Relaxed point defects in Y5InTe4 (Immm)

Each is one defect in a periodic cell, named by the atoms that it adds and removes. Nearby atoms may have rearranged, and its site needn't be the most stable one. Unless it was free, the lattice is the bulk crystal's, which may come from another functional.

One interstitial H atom (HIn4Te16Y20, net moment 0.7 μB), relaxed in r2SCAN+rVV10 with the lattice free:
41
Lattice="-0.0001 6.0126 -22.1921 4.2864 0.1421 22.2312 -0.0002 -0.2842 -44.4625" pbc="T T T"
Y 0.006 5.814 -48.852
Te 2.126 5.804 -46.65
Y 2.126 2.667 -42.313
Te 2.126 5.763 -42.293
Y 0.259 5.635 -39.885
Y 3.992 5.635 -39.885
H 2.126 4.52 -39.61
Y 2.126 3.1 -37.934
Te 0.018 2.951 -35.601
Y 0.038 -0.137 -35.398
In 2.126 -0.134 -33.258
Y 2.126 2.943 -33.297
Te 4.275 2.93 -31.05
Te 2.126 -0.173 -28.909
Y 2.126 2.908 -28.88
Te 4.262 2.879 -26.638
Te 2.126 5.947 -24.478
Y 2.126 2.868 -24.352
In 4.286 2.853 -22.23
Y 0.041 5.93 -22.205
Y 4.211 5.93 -22.205
Y 2.126 2.847 -20.129
Te 2.126 5.895 -19.783
Te 0.049 2.722 -17.819
Te 4.202 2.722 -17.819
Y 2.126 3.124 -15.535
Te 2.126 0.131 -15.255
In 2.126 0.009 -11.077
Y 2.126 3.086 -11.082
Y 0.002 -0.005 -8.927
Y 4.249 -0.005 -8.927
Te 4.263 3.072 -8.819
Te 2.126 -0.029 -6.645
Y 2.126 3.048 -6.639
Te 4.276 3.021 -4.406
Y 4.246 6.098 -4.39
Y 2.126 3.013 -2.149
In 4.253 2.995 0.001
Te 2.126 0.176 6.63
Te 4.233 3.235 8.861
Y 4.213 0.148 9.065
